Relaxed structures from a DFT study of these cases:
- the reaction Hf* + Cl* + iPrOH(g) → Hf(OiPr)* + HCl(g) at a top Hf atom (originally bonded to 4 O and 3 Cl) on chlorinated monoclinic HfO2(-111), with 9.2 Cl per nm²
- the reaction Hf(OiPr)* + 3 Cl* → Hf vacancy + HfCl3(OiPr)(g) at a top Hf atom (originally bonded to 4 O and 3 Cl) on chlorinated monoclinic HfO2(-111), with 9.2 Cl per nm²
- the reaction Hf* + 4 Cl* → Hf vacancy + HfCl4(g) at a top Hf atom (originally bonded to 4 O and 3 Cl) on chlorinated monoclinic HfO2(-111), with 9.2 Cl per nm²
- the reaction Hf* + 4 Cl* + iPrOH(g) → Hf vacancy + HfCl3(OiPr)(g) + HCl(g) at a top Hf atom (originally bonded to 4 O and 3 Cl) on chlorinated monoclinic HfO2(-111), with 9.2 Cl per nm²
- a top Hf atom (originally bonded to 4 O and 3 Cl) carrying 1 OiPr (the surface has 1 Cl fewer) on chlorinated monoclinic HfO2(-111), with 9.2 Cl per nm²

They can include metastable forms and reference structures, such as a clean host or a free molecule. Learned potentials proposed many of the starting structures, and made any amorphous part.

A molecule (C3Cl3H7HfO), relaxed in r2SCAN+rVV10:
15
C3Cl3H7HfO
Hf 0.215 -1.447 2.024
Cl 1.484 -3.395 1.938
Cl -2.03 -1.939 2.372
Cl 0.998 -0.018 3.682
O 0.362 -0.572 0.391
C 0.338 0.2 -0.807
C -0.972 -0.055 -1.524
C 0.547 1.658 -0.452
H 1.173 -0.157 -1.419
H -1 0.497 -2.465
H -1.81 0.272 -0.905
H -1.093 -1.116 -1.742
H -0.276 2.016 0.169
H 0.586 2.264 -1.358
H 1.48 1.793 0.095
